Relaxed structures: InP/In0.875Ga0.125As0.3125P0.6875 on InP(110)

Each layer is strained to the substrate's lattice, and an alloy is one quasirandom cell.

A superlattice of the two layers (As10Ga4In60P54), relaxed in r2SCAN:
128
Lattice="8.3226 0 0 0 11.77 0 0 0 33.3135" pbc="T T T"
In 4.159 5.864 0.995
P 2.095 10.302 1.044
P 6.231 10.303 1.01
In 0.003 11.769 1.023
In 4.161 0.009 1.057
P 2.09 4.378 1.056
P 6.236 4.389 1.069
In 0.005 5.835 1.092
P 0 1.451 3.121
P 4.163 1.461 3.143
In 2.082 2.923 3.139
In 6.242 2.924 3.145
P 0.001 7.345 3.14
P 4.162 7.342 3.08
In 2.082 8.816 3.115
In 6.243 8.818 3.094
P 2.08 4.407 5.208
P 6.243 4.407 5.212
In 0 5.879 5.219
In 4.162 5.879 5.182
P 2.082 10.281 5.202
P 6.242 10.277 5.191
In 4.162 11.749 5.21
In -0.001 11.75 5.2
P 4.162 1.455 7.287
P 8.321 1.456 7.279
In 2.081 2.929 7.283
In 6.241 2.93 7.287
P -0.001 7.349 7.295
P 4.161 7.343 7.273
In 2.082 8.814 7.284
In 6.24 8.816 7.283
P 2.08 4.405 9.358
P 6.24 4.404 9.364
In 4.161 5.876 9.362
In 8.321 5.874 9.369
P 2.081 10.284 9.365
P 6.24 10.28 9.372
In 4.161 11.755 9.367
In 8.321 11.754 9.361
P 4.16 1.46 11.443
P 8.321 1.46 11.436
In 2.08 2.93 11.432
In 6.24 2.93 11.44
In 2.08 8.813 11.446
P -0.001 7.342 11.45
P 4.159 7.337 11.456
In 6.239 8.812 11.462
P 2.077 4.386 13.519
P 6.241 4.395 13.522
In 4.158 5.862 13.543
In 8.321 5.866 13.527
P 2.079 10.294 13.519
P 6.239 10.293 13.543
In 4.161 11.761 13.525
In 8.318 11.762 13.517
P 4.172 1.435 15.622
P 8.305 1.424 15.623
In 2.075 2.895 15.586
In 6.24 2.926 15.6
P 4.166 7.366 15.608
P 8.313 7.365 15.583
In 2.078 8.817 15.594
In 6.24 8.831 15.633
P 6.23 4.439 17.652
As 2.082 4.483 17.673
In 4.218 5.981 17.744
In 8.254 5.966 17.702
P 2.089 10.263 17.686
In 4.179 11.714 17.693
In 8.297 11.683 17.688
P 6.223 10.177 17.82
P 4.171 1.442 19.742
In 6.178 2.984 19.725
P 8.212 7.493 19.749
As 8.315 1.488 19.776
In 2.147 2.954 19.771
In 2.098 8.822 19.789
Ga 6.223 8.831 19.815
P 4.267 7.411 19.894
As 2.203 4.546 21.84
As 6.13 4.507 21.849
In 8.306 5.953 21.774
P 6.228 10.229 21.76
P 2.094 10.315 21.85
In 4.187 11.757 21.822
Ga 4.193 6.019 21.856
In 8.296 11.717 21.876
P 4.18 1.419 23.938
P 8.305 1.444 23.939
In 2.097 2.908 23.915
P 4.174 7.32 23.854
As 0 7.396 23.935
In 2.15 8.852 23.921
In 6.185 8.862 23.921
In 6.227 2.935 23.953
P 6.225 4.424 26.015
As 2.09 4.457 26.028
In 4.217 5.97 26.034
P 2.103 10.278 26.022
In 4.179 11.737 26.039
In 8.302 11.694 26.006
In 8.259 5.93 26.083
P 6.214 10.196 26.118
P 4.172 1.443 28.098
As 8.317 1.477 28.115
In 2.148 2.947 28.136
In 6.18 2.977 28.088
P 8.213 7.496 28.095
In 2.098 8.824 28.116
Ga 6.223 8.835 28.11
P 4.268 7.412 28.182
In 8.304 5.967 30.127
P 6.229 10.214 30.067
As 6.13 4.518 30.197
As 2.201 4.565 30.185
Ga 4.193 6.029 30.159
P 2.095 10.302 30.19
In 4.187 11.746 30.165
In 8.298 11.706 30.215
P 4.166 7.298 32.173
In 6.182 8.847 32.227
P 4.168 1.441 32.26
P 8.321 1.477 32.252
In 2.102 2.942 32.267
In 6.226 2.938 32.298
As 0.005 7.382 32.307
In 2.151 8.848 32.269
